Relaxed structures: Fm-3m Au(100) on I-4 ZnGa2S4(100)

13 cells of Au(100) on 2 of ZnGa2S4(100), with [05-1] along [001]; the film is strained by +0.7% and −1.4% in the plane and +0.5% along its normal. The learned potential PET-MAD placed the film on the substrate, for up to three pairs of terminations. DFT then relaxed up to 6 Å on each side of the interface, with the rest of the substrate held and the rest of the film rigid, and the same atoms of each slab alone.

The interface (Au78Ga28S56Zn14), relaxed in r2SCAN+rVV10:
176
Lattice="0 10.3367 0 -10.5575 0 0 0 0 44.8" pbc="T T F"
S -9.185 1.212 7.173
S -3.906 1.212 7.173
S -6.634 3.956 7.286
S -1.355 3.956 7.286
Ga -7.953 2.518 8.413
Ga -2.674 2.518 8.413
Zn -10.253 0.399 8.896
Zn -4.974 0.399 8.896
Ga -5.607 4.748 9.008
Ga -0.328 4.748 9.008
S -6.607 6.545 9.926
S -1.328 6.545 9.926
S -6.657 1.396 10.033
S -1.378 1.396 10.033
S -9.187 3.785 10.018
S -3.908 3.785 10.018
S -9.174 8.983 9.969
S -3.896 8.983 9.969
Ga -10.542 7.769 11.326
Ga -5.263 7.769 11.326
Ga -7.892 10.332 11.316
Ga -2.613 10.332 11.316
Zn -7.941 5.214 11.352
Zn -2.662 5.214 11.352
S -9.246 1.339 12.59
S -3.967 1.339 12.59
S -6.547 3.832 12.629
S -1.269 3.832 12.629
S -9.227 6.544 12.725
S -3.949 6.544 12.725
S -6.651 8.981 12.662
S -1.372 8.981 12.662
Zn -5.279 0 13.968
Zn 0 0 13.968
Ga -7.918 2.584 13.968
Ga -2.639 2.584 13.968
Ga -5.279 5.168 13.968
Ga 0 5.168 13.968
S -6.616 6.524 15.228
S -1.337 6.524 15.228
S -6.581 1.356 15.348
S -1.302 1.356 15.348
S -9.298 3.813 15.305
S -4.019 3.813 15.305
S -9.178 8.981 15.271
S -3.899 8.981 15.271
Ga -7.918 0 16.607
Ga -2.639 0 16.607
Zn -7.918 5.168 16.607
Zn -2.639 5.168 16.607
Ga -5.279 7.753 16.607
Ga 0 7.753 16.607
S -9.255 1.356 17.867
S -3.976 1.356 17.867
S -6.538 3.813 17.91
S -1.26 3.813 17.91
S -6.659 8.981 17.944
S -1.38 8.981 17.944
S -9.221 6.524 17.987
S -3.942 6.524 17.987
Zn -5.279 0 19.247
Zn 0 0 19.247
Ga -7.918 2.584 19.247
Ga -2.639 2.584 19.247
Ga -5.279 5.168 19.247
Ga 0 5.168 19.247
S -6.593 6.569 20.504
S -1.337 6.554 20.465
S -3.917 8.927 20.533
S -9.151 8.962 20.505
S -1.315 1.338 20.637
S -6.564 1.357 20.628
S -9.283 3.831 20.589
S -4.027 3.816 20.582
Ga -10.53 7.745 21.845
Ga -2.629 10.247 21.85
Zn -2.705 5.249 21.851
Zn -7.959 5.274 21.876
Ga -5.266 7.743 21.95
Ga -7.86 10.274 21.852
S -3.986 1.227 23.112
S -9.258 1.26 23.057
S -6.502 3.975 23.133
S -1.229 3.969 23.079
S -1.352 8.924 23.218
S -9.25 6.593 23.301
S -6.628 8.993 23.302
S -3.941 6.543 23.35
Ga -2.526 2.545 24.234
Ga -7.966 2.698 24.253
Zn -10.425 10.219 24.491
Ga -0.262 5.443 24.613
Zn -5.241 0.03 24.686
Ga -5.354 5.259 24.711
S -9.416 3.852 25.568
S -1.309 1.255 25.669
S -3.88 3.606 25.67
S -6.773 1.568 25.771
Au -2.565 9.783 26.645
Au -0.72 6.582 26.752
Au -10.361 9.117 26.841
Au -5.932 6.244 26.868
Au -7.846 8.184 26.867
Au -3.363 7.229 27.047
Au -5.281 9.225 26.969
Au -8.671 5.431 27.227
Au -8.384 0.658 27.317
Au -4.205 1.649 27.426
Au -0.102 2.566 27.395
Au -6.517 3.474 27.443
Au -2.413 4.454 27.376
Au -1.38 8.45 29.107
Au -10.312 0.46 29.267
Au -2.103 2.166 29.296
Au -8.634 2.919 29.291
Au -0.408 4.642 29.268
Au -9.452 7.046 29.26
Au -5.348 7.671 29.317
Au -3.735 10.059 29.327
Au -6.208 1.32 29.364
Au -4.505 3.763 29.386
Au -6.954 5.362 29.41
Au -7.726 9.279 29.417
Au -2.914 6.114 29.504
Au -1.685 0.147 31.326
Au -0.074 2.531 31.344
Au -8.22 0.939 31.387
Au -4.112 1.738 31.378
Au -6.599 3.319 31.388
Au -2.475 4.12 31.421
Au -9.033 4.918 31.361
Au -4.963 5.724 31.429
Au -0.852 6.558 31.383
Au -7.42 7.304 31.406
Au -3.307 8.145 31.388
Au -9.854 8.914 31.359
Au -5.739 9.691 31.405
Au -10.228 0.553 33.441
Au -6.167 1.348 33.441
Au -2.107 2.143 33.441
Au -8.604 2.938 33.441
Au -4.543 3.733 33.441
Au -0.483 4.528 33.441
Au -6.979 5.324 33.441
Au -2.919 6.119 33.441
Au -9.416 6.914 33.441
Au -5.355 7.709 33.441
Au -1.295 8.504 33.441
Au -7.792 9.299 33.441
Au -3.731 10.094 33.441
Au -1.707 0.147 35.521
Au -8.204 0.942 35.521
Au -4.143 1.737 35.521
Au -0.083 2.533 35.521
Au -6.58 3.328 35.521
Au -2.519 4.123 35.521
Au -9.016 4.918 35.521
Au -4.955 5.713 35.521
Au -0.895 6.508 35.521
Au -7.392 7.303 35.521
Au -3.331 8.098 35.521
Au -9.828 8.894 35.521
Au -5.768 9.689 35.521
Au -10.233 0.545 37.574
Au -6.172 1.34 37.574
Au -2.112 2.135 37.574
Au -8.609 2.93 37.574
Au -4.548 3.725 37.574
Au -0.488 4.521 37.574
Au -6.984 5.316 37.574
Au -2.924 6.111 37.574
Au -9.421 6.906 37.574
Au -5.36 7.701 37.574
Au -1.3 8.496 37.574
Au -7.797 9.291 37.574
Au -3.736 10.086 37.574

The strained slab of Fm-3m Au(100) alone (Au78), relaxed in r2SCAN+rVV10:
78
Lattice="0 10.3367 0 -10.5575 0 0 0 0 24" pbc="T T F"
Au -1.704 0.163 6.907
Au -8.201 0.959 6.907
Au -4.14 1.754 6.907
Au -0.081 2.549 6.907
Au -6.577 3.344 6.907
Au -2.516 4.14 6.907
Au -9.013 4.935 6.906
Au -4.952 5.729 6.907
Au -0.892 6.525 6.907
Au -7.388 7.32 6.907
Au -3.328 8.114 6.907
Au -9.825 8.91 6.907
Au -5.764 9.705 6.907
Au -10.232 0.561 8.936
Au -6.172 1.356 8.936
Au -2.111 2.152 8.937
Au -8.608 2.947 8.936
Au -4.548 3.741 8.936
Au -0.486 4.537 8.937
Au -6.984 5.332 8.936
Au -2.923 6.127 8.937
Au -9.419 6.922 8.936
Au -5.359 7.717 8.936
Au -1.298 8.512 8.937
Au -7.796 9.308 8.936
Au -3.735 10.103 8.937
Au -1.705 0.164 10.975
Au -8.203 0.96 10.975
Au -4.142 1.754 10.975
Au -0.081 2.55 10.975
Au -6.578 3.345 10.975
Au -2.518 4.14 10.975
Au -9.014 4.935 10.975
Au -4.955 5.73 10.975
Au -0.893 6.525 10.976
Au -7.39 7.321 10.975
Au -3.33 8.115 10.976
Au -9.826 8.911 10.975
Au -5.766 9.706 10.975
Au -10.234 0.561 13.038
Au -6.174 1.357 13.038
Au -2.113 2.152 13.038
Au -8.61 2.947 13.038
Au -4.55 3.742 13.038
Au -0.489 4.537 13.038
Au -6.986 5.332 13.038
Au -2.925 6.127 13.038
Au -9.422 6.922 13.038
Au -5.362 7.718 13.038
Au -1.301 8.513 13.038
Au -7.798 9.308 13.038
Au -3.737 10.103 13.038
Au -1.713 0.156 15.118
Au -8.21 0.951 15.118
Au -4.15 1.746 15.118
Au -0.089 2.541 15.118
Au -6.586 3.336 15.118
Au -2.526 4.131 15.118
Au -9.022 4.927 15.118
Au -4.962 5.722 15.118
Au -0.901 6.517 15.118
Au -7.398 7.312 15.118
Au -3.338 8.107 15.118
Au -9.834 8.902 15.118
Au -5.774 9.697 15.118
Au -10.239 0.553 17.171
Au -6.179 1.349 17.171
Au -2.118 2.144 17.171
Au -8.615 2.939 17.171
Au -4.554 3.734 17.171
Au -0.494 4.529 17.171
Au -6.991 5.324 17.171
Au -2.93 6.119 17.171
Au -9.427 6.915 17.171
Au -5.367 7.71 17.171
Au -1.306 8.505 17.171
Au -7.803 9.3 17.171
Au -3.742 10.095 17.171
